Relaxed crystal structures

Ba2Co2O5 (P4/mmm), relaxed in r2SCAN+U:
{"group": "P4/mmm", "cell": {"a": 3.942, "c": 8.131}, "sites": [["Ba", "1a", 0, 0, 0], ["Ba", "1b", 0, 0, 0.5], ["Co", "2h", 0.5, 0.5, 0.2336], ["O", "1c", 0.5, 0.5, 0], ["O", "4i", 0, 0.5, 0.2696]]}
